Relaxed surfaces of La2Pd2Al (Immm)

Miller indices refer to the conventional cell with roughly a = 8.8 Å, b = 5.8 Å, c = 4.5 Å. A slab's termination, or an adsorbate's site, needn't be the most stable one. Unless it was free, the lattice is the bulk crystal's, which may come from another functional.

A (100) slab (4 Al, 8 La and 8 Pd atoms), relaxed in r2SCAN:
20
Lattice="4.5075 0 0 0 5.8025 0 0 0 32.569" pbc="T T F"
La 0 2.901 8.052
Pd 2.254 1.443 9.45
Pd 2.254 4.36 9.45
Al 0 0 9.637
La 0 2.901 11.452
La 2.254 0 12.241
Al 2.254 2.901 14.049
Pd 0 1.403 14.061
Pd 0 4.399 14.061
La 2.254 0 15.873
La 0 2.901 16.696
Al 0 0 18.52
Pd 2.254 1.498 18.508
Pd 2.254 4.305 18.508
La 0 2.901 20.328
La 2.254 0 21.117
Al 2.254 2.901 22.932
Pd 0 1.459 23.119
Pd 0 4.344 23.119
La 2.254 0 24.517

A (110) slab (3 Al, 6 La and 6 Pd atoms), relaxed in r2SCAN:
15
Lattice="4.5075 0 0 2.2537 5.3106 0 0 0 28.2617" pbc="T T F"
La 2.254 1.063 7.768
Pd 2.254 4.133 8.201
Al 4.507 3.228 9.187
Pd 2.254 2.29 10.472
La 4.507 0.152 10.705
La 4.507 3.1 12.667
Pd 2.254 0.802 12.904
Al 0 0 14.131
Pd 4.507 4.509 15.358
La 2.254 2.211 15.595
La 2.254 5.159 17.557
Pd 4.507 3.02 17.79
Al 2.254 2.083 19.075
Pd 4.507 1.178 20.061
La 4.507 4.247 20.494

A (211) slab (6 Al, 12 La and 12 Pd atoms), relaxed in r2SCAN:
30
Lattice="5.769 0 0 -1.1573 7.2559 0 0 0 30.8965" pbc="T T F"
Pd 4.542 4.788 8.188
La 3.043 2.03 8.305
Al 0.005 0.059 8.603
La 1.709 5.468 8.769
Pd 0.233 2.583 9.155
Pd 1.726 0.471 10.539
La 4.704 4.911 11.04
Al 1.805 3.08 11.229
La 4.624 1.233 11.588
Pd 1.939 5.685 11.924
Pd 3.379 3.558 13.411
La 1.837 0.78 13.767
Al 3.515 6.167 14.08
La 0.597 4.301 14.319
Pd 4.806 1.505 14.75
Pd -0.614 6.644 16.146
La 3.595 3.848 16.578
Al 0.678 1.982 16.816
La 3.513 0.113 17.129
Pd 0.814 4.591 17.485
Pd 2.254 2.464 18.973
La -0.432 6.915 19.308
Al 2.387 5.069 19.667
La -0.512 3.238 19.857
Pd 3.624 0.422 20.357
Pd 3.959 5.566 21.742
La 2.484 2.681 22.127
Al 5.345 0.834 22.294
La 1.15 6.119 22.591
Pd -0.349 3.361 22.709

A (310) slab (6 Al, 12 La and 12 Pd atoms), relaxed in r2SCAN:
30
Lattice="4.5075 0 0 2.2537 9.7745 0 0 0 30.1906" pbc="T T F"
Pd 2.253 1.258 8.204
La 2.253 6.626 8.227
Al 4.507 0.036 8.679
La 4.506 3.315 8.683
Pd 4.507 8.424 9.047
Pd 4.507 5.882 10.192
La 2.253 1.213 10.994
Al 2.253 4.659 11.051
La 2.253 7.956 11.473
Pd 4.507 3.301 11.669
Pd 4.507 0.796 13.149
La 4.507 5.81 13.424
Al 4.508 9.185 13.829
La 2.253 2.875 14.051
Pd 2.253 7.886 14.489
Pd 2.254 5.377 15.702
La 4.508 0.614 16.14
Al 4.507 4.079 16.361
La 4.507 7.453 16.767
Pd 2.254 2.693 17.041
Pd 2.254 0.188 18.521
La 2.254 5.307 18.718
Al 2.254 8.604 19.14
La 4.508 2.276 19.196
Pd 4.508 7.382 19.999
Pd 4.508 4.84 21.144
La 2.255 0.174 21.508
Al 2.254 3.453 21.512
Pd 4.508 2.231 21.987
La 2.255 6.638 21.963
